Relaxed structures from a DFT study of atomic Cl adsorbed on β-Si3N4(0001) with 6.0 F and 6.0 NH per nm²

They can include metastable forms and reference structures, such as a clean host or a free molecule. Learned potentials proposed many of the starting structures, and made any amorphous part.

A slab (ClF9H27N60Si45, net moment 1 μB), relaxed in r2SCAN+rVV10 with the first 60 atoms held:
142
Lattice="13.1581 0 0 -6.5791 11.3953 0 0 0 25" pbc="T T F"
H 10.907 0.976 5
H 6.859 1.361 5
H 1.971 1.461 5
H 4.328 4.775 5
H 0.28 5.159 5
H 8.55 5.26 5
H -2.251 8.573 5
H 6.859 8.957 5
H 1.971 9.058 5
H 4.546 1.866 5.36
H -0.657 2.727 5.36
H 9.268 3.005 5.359
H -2.033 5.664 5.36
H 5.922 6.525 5.36
H 2.689 6.803 5.359
H 4.546 9.463 5.36
H -0.657 10.323 5.36
H -3.89 10.602 5.359
N 8.772 0 6.197
Si 10.487 0.212 6.197
Si 7.731 1.379 6.197
Si 1.52 2.207 6.197
N -0.203 2.392 6.197
N 4.609 2.426 6.197
N 8.752 2.779 6.197
N 2.193 3.798 6.197
Si 3.908 4.011 6.197
Si 1.152 5.177 6.197
Si 8.099 6.006 6.197
N -1.97 6.225 6.197
N 6.376 6.191 6.197
N 2.173 6.577 6.197
N -4.386 7.597 6.197
Si -2.672 7.809 6.197
Si 7.731 8.975 6.197
Si 1.52 9.804 6.197
N -0.203 9.989 6.197
N 4.609 10.023 6.197
N -4.406 10.375 6.197
N 4.386 0 7.649
N 10.985 1.02 7.649
N 1.97 1.372 7.649
N 6.782 1.406 7.649
Si 5.059 1.591 7.649
Si -1.152 2.42 7.649
Si 9.251 3.586 7.649
N -2.193 3.799 7.649
N 4.406 4.818 7.649
N 0.203 5.205 7.649
N 8.549 5.171 7.649
Si -1.52 5.389 7.649
Si 5.427 6.218 7.649
Si 2.672 7.384 7.649
N 4.386 7.597 7.649
N -2.173 8.617 7.649
N 1.97 8.969 7.649
N 6.782 9.003 7.649
Si 5.059 9.188 7.649
Si -1.152 10.017 7.649
Si -3.908 11.183 7.649
N 8.773 0.003 9.098
Si 10.489 0.206 9.098
Si 7.74 1.388 9.097
Si 1.507 2.211 9.097
N -0.221 2.385 9.107
N 4.62 2.413 9.106
N 8.755 2.798 9.106
N 2.19 3.797 9.098
Si 3.906 3.998 9.092
Si 1.156 5.183 9.098
Si 8.091 6.007 9.098
N -1.955 6.213 9.106
N 6.363 6.183 9.098
N 2.173 6.591 9.098
N -4.384 7.595 9.098
Si -2.668 7.797 9.097
Si 7.742 8.98 9.092
Si 1.51 9.812 9.092
N -0.22 9.986 9.106
N 4.622 10.017 9.098
N -4.4 10.391 9.106
N 10.956 1.02 10.546
N 1.986 1.402 10.543
N 6.8 1.378 10.543
N 4.368 4.823 10.531
N 0.218 5.18 10.546
N 8.563 5.196 10.546
N -2.207 8.616 10.543
N 1.993 8.999 10.531
N 6.796 8.968 10.531
Si 5.08 1.587 10.578
Si -1.162 2.406 10.586
Si 9.243 3.602 10.585
N -2.193 3.799 10.647
Si -1.502 5.388 10.585
Si 5.406 6.207 10.557
Si 2.672 7.408 10.557
N 4.386 7.597 10.622
Si 5.079 9.175 10.557
Si -1.166 10.001 10.578
Si -3.915 11.203 10.578
N 4.386 0 10.669
N 4.613 2.502 11.945
N 6.413 6.185 11.928
N 2.15 6.548 11.927
N -0.14 9.948 11.945
N 4.595 10.058 11.927
N -4.473 10.341 11.945
Si 10.476 0.202 11.994
Si 7.745 1.359 11.995
Si 1.529 2.229 11.996
N -0.152 2.373 11.96
N 8.71 2.744 11.96
Si 3.882 4.029 11.984
Si 1.166 5.174 11.994
Si 8.094 6.02 11.994
N -1.979 6.279 11.96
Si -2.695 7.807 11.995
Si 7.727 8.945 11.984
Si 1.548 9.817 11.984
N 2.192 3.804 12.125
N 8.767 7.593 12.125
N 2.198 11.393 12.124
H 4.679 1.997 12.821
H -0.637 2.673 12.816
H 9.213 3.012 12.816
H -1.998 5.709 12.815
H 5.936 6.332 12.808
H 2.516 6.887 12.808
H 4.706 9.571 12.808
H -0.61 10.143 12.821
H -4.069 10.649 12.821
F 6.765 1.32 13.25
F 2.053 1.4 13.25
F -2.24 8.675 13.249
F 10.982 0.939 13.291
F 4.356 4.867 13.251
F 0.274 5.243 13.291
F 8.48 5.213 13.291
F 6.765 8.936 13.251
F 2.037 8.987 13.251
Cl -2.194 3.802 14.13

A slab (ClF9H27N60Si45, net moment 1 μB), relaxed in r2SCAN+rVV10 with the first 60 atoms held:
142
Lattice="13.1581 0 0 -6.5791 11.3953 0 0 0 25" pbc="T T F"
H 10.907 0.976 5
H 6.859 1.361 5
H 1.971 1.461 5
H 4.328 4.775 5
H 0.28 5.159 5
H 8.55 5.26 5
H -2.251 8.573 5
H 6.859 8.957 5
H 1.971 9.058 5
H 4.546 1.866 5.36
H -0.657 2.727 5.36
H 9.268 3.005 5.359
H -2.033 5.664 5.36
H 5.922 6.525 5.36
H 2.689 6.803 5.359
H 4.546 9.463 5.36
H -0.657 10.323 5.36
H -3.89 10.602 5.359
N 8.772 0 6.197
Si 10.487 0.212 6.197
Si 7.731 1.379 6.197
Si 1.52 2.207 6.197
N -0.203 2.392 6.197
N 4.609 2.426 6.197
N 8.752 2.779 6.197
N 2.193 3.798 6.197
Si 3.908 4.011 6.197
Si 1.152 5.177 6.197
Si 8.099 6.006 6.197
N -1.97 6.225 6.197
N 6.376 6.191 6.197
N 2.173 6.577 6.197
N -4.386 7.597 6.197
Si -2.672 7.809 6.197
Si 7.731 8.975 6.197
Si 1.52 9.804 6.197
N -0.203 9.989 6.197
N 4.609 10.023 6.197
N -4.406 10.375 6.197
N 4.386 0 7.649
N 10.985 1.02 7.649
N 1.97 1.372 7.649
N 6.782 1.406 7.649
Si 5.059 1.591 7.649
Si -1.152 2.42 7.649
Si 9.251 3.586 7.649
N -2.193 3.799 7.649
N 4.406 4.818 7.649
N 0.203 5.205 7.649
N 8.549 5.171 7.649
Si -1.52 5.389 7.649
Si 5.427 6.218 7.649
Si 2.672 7.384 7.649
N 4.386 7.597 7.649
N -2.173 8.617 7.649
N 1.97 8.969 7.649
N 6.782 9.003 7.649
Si 5.059 9.188 7.649
Si -1.152 10.017 7.649
Si -3.908 11.183 7.649
Si 10.485 0.2 9.092
Si 7.736 1.385 9.096
Si 1.512 2.208 9.096
N -0.216 2.385 9.1
N 4.624 2.415 9.106
N 8.753 2.793 9.1
N 2.195 3.797 9.099
Si 3.912 3.998 9.096
Si 1.163 5.183 9.092
Si 8.089 6.013 9.092
N -1.958 6.217 9.1
N 6.359 6.187 9.106
N 2.18 6.593 9.106
N -4.386 7.6 9.099
Si -2.668 7.802 9.097
Si 7.74 8.985 9.096
Si 1.506 9.806 9.097
N -0.221 9.983 9.104
N 4.621 10.011 9.106
N -4.406 10.394 9.105
N 2.19 11.394 9.099
N 10.946 1.027 10.532
N 1.988 1.398 10.543
N 6.796 1.382 10.544
N 4.374 4.816 10.545
N 0.218 5.17 10.532
N 8.573 5.201 10.532
N -2.2 8.617 10.543
N 1.98 8.996 10.545
N 6.8 8.974 10.543
N 4.385 0 10.639
Si 5.074 1.584 10.581
Si -1.171 2.408 10.561
Si 9.251 3.608 10.56
N -2.192 3.799 10.632
Si -1.5 5.379 10.56
Si 5.414 6.202 10.578
Si 2.663 7.405 10.578
Si 5.08 9.184 10.577
Si -1.164 10.007 10.58
Si -3.912 11.198 10.581
N 4.386 7.597 10.669
N -0.161 2.377 11.931
N 8.722 2.748 11.93
N 6.44 6.151 11.945
N -1.98 6.268 11.931
N 2.111 6.539 11.945
N 4.614 10.099 11.945
Si 10.461 0.23 11.984
Si 7.743 1.37 11.991
Si 1.522 2.218 11.991
N 4.604 2.478 11.96
Si 3.885 4.008 11.996
Si 1.15 5.145 11.984
Si 8.129 6.02 11.984
Si -2.681 7.807 11.993
Si 7.745 8.956 11.994
Si 1.524 9.826 11.995
N -0.157 9.988 11.957
N -4.446 10.341 11.957
N 8.772 0.004 12.126
N 2.19 3.793 12.126
N -4.379 7.596 12.127
H 4.63 1.926 12.825
H -0.637 2.534 12.811
H 9.096 3.081 12.81
H -1.883 5.775 12.81
H 5.971 6.351 12.821
H 2.515 6.848 12.821
H 4.687 9.597 12.822
H -0.639 10.323 12.797
H -3.94 10.596 12.812
F 6.767 8.92 13.25
F 10.933 1.069 13.251
F 1.928 1.406 13.281
F 6.84 1.422 13.284
F 4.345 4.869 13.253
F 0.187 5.135 13.251
F 8.619 5.19 13.25
F -2.182 8.566 13.282
F 2.041 8.996 13.251
Cl 4.308 0.063 14.268

A slab (ClF9H27N60Si45, net moment 1 μB), relaxed in r2SCAN+rVV10 with the first 60 atoms held:
142
Lattice="13.1581 0 0 -6.5791 11.3953 0 0 0 25" pbc="T T F"
H 10.907 0.976 5
H 6.859 1.361 5
H 1.971 1.461 5
H 4.328 4.775 5
H 0.28 5.159 5
H 8.55 5.26 5
H -2.251 8.573 5
H 6.859 8.957 5
H 1.971 9.058 5
H 4.546 1.866 5.36
H -0.657 2.727 5.36
H 9.268 3.005 5.359
H -2.033 5.664 5.36
H 5.922 6.525 5.36
H 2.689 6.803 5.359
H 4.546 9.463 5.36
H -0.657 10.323 5.36
H -3.89 10.602 5.359
N 8.772 0 6.197
Si 10.487 0.212 6.197
Si 7.731 1.379 6.197
Si 1.52 2.207 6.197
N -0.203 2.392 6.197
N 4.609 2.426 6.197
N 8.752 2.779 6.197
N 2.193 3.798 6.197
Si 3.908 4.011 6.197
Si 1.152 5.177 6.197
Si 8.099 6.006 6.197
N -1.97 6.225 6.197
N 6.376 6.191 6.197
N 2.173 6.577 6.197
N -4.386 7.597 6.197
Si -2.672 7.809 6.197
Si 7.731 8.975 6.197
Si 1.52 9.804 6.197
N -0.203 9.989 6.197
N 4.609 10.023 6.197
N -4.406 10.375 6.197
N 4.386 0 7.649
N 10.985 1.02 7.649
N 1.97 1.372 7.649
N 6.782 1.406 7.649
Si 5.059 1.591 7.649
Si -1.152 2.42 7.649
Si 9.251 3.586 7.649
N -2.193 3.799 7.649
N 4.406 4.818 7.649
N 0.203 5.205 7.649
N 8.549 5.171 7.649
Si -1.52 5.389 7.649
Si 5.427 6.218 7.649
Si 2.672 7.384 7.649
N 4.386 7.597 7.649
N -2.173 8.617 7.649
N 1.97 8.969 7.649
N 6.782 9.003 7.649
Si 5.059 9.188 7.649
Si -1.152 10.017 7.649
Si -3.908 11.183 7.649
N 8.769 -0.001 9.098
Si 10.485 0.2 9.092
Si 7.735 1.384 9.098
Si 1.512 2.208 9.098
N -0.216 2.385 9.098
N 4.624 2.414 9.107
N 8.752 2.793 9.098
N 2.195 3.796 9.098
Si 3.91 3.998 9.097
Si 1.163 5.182 9.092
Si 8.089 6.014 9.092
N -1.958 6.218 9.098
N 6.359 6.188 9.106
N 2.18 6.593 9.105
N -4.386 7.6 9.098
Si -2.669 7.803 9.098
Si 7.74 8.985 9.097
Si 1.507 9.808 9.097
N -0.221 9.982 9.107
N 4.62 10.01 9.106
N -4.403 10.395 9.106
N 10.947 1.025 10.531
N 1.984 1.397 10.546
N 6.796 1.381 10.546
N 4.372 4.817 10.543
N 0.217 5.17 10.531
N 8.572 5.2 10.531
N -2.202 8.616 10.546
N 1.986 8.998 10.543
N 6.799 8.975 10.543
N 4.386 0 10.648
Si 5.076 1.589 10.586
Si -1.173 2.408 10.557
Si 9.251 3.609 10.557
N -2.193 3.798 10.622
Si -1.5 5.377 10.557
Si 5.414 6.202 10.578
Si 2.664 7.404 10.578
Si 5.08 9.184 10.578
Si -1.162 10.002 10.586
Si -3.915 11.199 10.586
N 4.386 7.597 10.669
N -0.167 2.386 11.928
N 8.727 2.749 11.928
N 6.439 6.149 11.945
N -1.984 6.259 11.927
N 2.106 6.542 11.944
N 4.612 10.098 11.945
Si 10.461 0.231 11.984
Si 7.744 1.375 11.994
Si 1.515 2.221 11.994
N 4.6 2.48 11.961
Si 3.884 4.008 11.996
Si 1.148 5.146 11.984
Si 8.127 6.018 11.984
Si -2.682 7.798 11.994
Si 7.745 8.957 11.996
Si 1.529 9.825 11.995
N -0.152 9.969 11.96
N -4.448 10.34 11.96
N 8.771 0.006 12.124
N 2.188 3.795 12.125
N -4.381 7.594 12.125
H 4.581 1.911 12.816
H -0.644 2.534 12.808
H 9.093 3.089 12.808
H -1.875 5.772 12.808
H 5.97 6.346 12.821
H 2.511 6.851 12.82
H 4.678 9.594 12.821
H -0.637 10.268 12.816
H -3.942 10.607 12.815
F 4.339 4.876 13.25
F 6.765 8.917 13.249
F 2.053 8.997 13.25
F 10.934 1.069 13.251
F 1.902 1.414 13.291
F 6.852 1.443 13.29
F 0.186 5.138 13.251
F 8.616 5.189 13.251
F -2.175 8.534 13.291
Cl -2.196 11.39 14.139
